Relaxed surfaces of Hf3BN2 (Immm)

Miller indices refer to the conventional cell with roughly a = 3.3 Å, b = 4.6 Å, c = 9.8 Å. A slab's termination, or an adsorbate's site, needn't be the most stable one. Unless it was free, the lattice is the bulk crystal's, which may come from another functional.

A (107) slab (8 B, 24 Hf and 16 N atoms), relaxed in r2SCAN:
48
Lattice="4.6037 0 0 -2.3019 12.4672 0 0 0 25.7769" pbc="T T F"
Hf 0 1.508 7.555
N 2.302 1.521 7.63
B 0 3.573 8.294
Hf 2.302 3.492 8.518
N 0 10.829 8.934
Hf 2.302 10.811 8.868
N 2.302 5.619 9.316
Hf 0 5.602 9.433
Hf 2.302 0.426 9.512
B 0 0.458 9.579
N 0 7.673 10.125
Hf 2.302 7.621 10.152
N 2.302 2.627 10.506
Hf 0 2.586 10.558
Hf 0 9.831 10.841
B 2.302 9.894 10.879
N 0 4.739 11.375
Hf 2.302 4.708 11.423
N 0 12.046 11.834
Hf 2.302 12.057 11.826
B 2.302 6.903 12.237
Hf 0 6.897 12.313
Hf 2.302 1.68 12.638
N 0 1.71 12.667
N 0 9.039 13.11
Hf 2.302 9.069 13.138
B 2.302 3.846 13.54
Hf 0 3.852 13.464
N 2.302 11.17 13.943
Hf 0 11.159 13.951
N 0 6.01 14.401
Hf 2.302 6.041 14.353
Hf 0 0.918 14.936
B 2.302 0.855 14.898
Hf 0 8.163 15.219
N 2.302 8.122 15.271
Hf 2.302 3.128 15.625
N 0 3.076 15.652
B 0 10.291 16.198
Hf 0 5.147 16.344
Hf 2.302 10.323 16.265
N 2.302 5.13 16.461
N 2.302 12.387 16.842
Hf 0 12.405 16.909
Hf 2.302 7.257 17.259
B 0 7.176 17.483
N 2.302 9.228 18.147
Hf 0 9.241 18.221
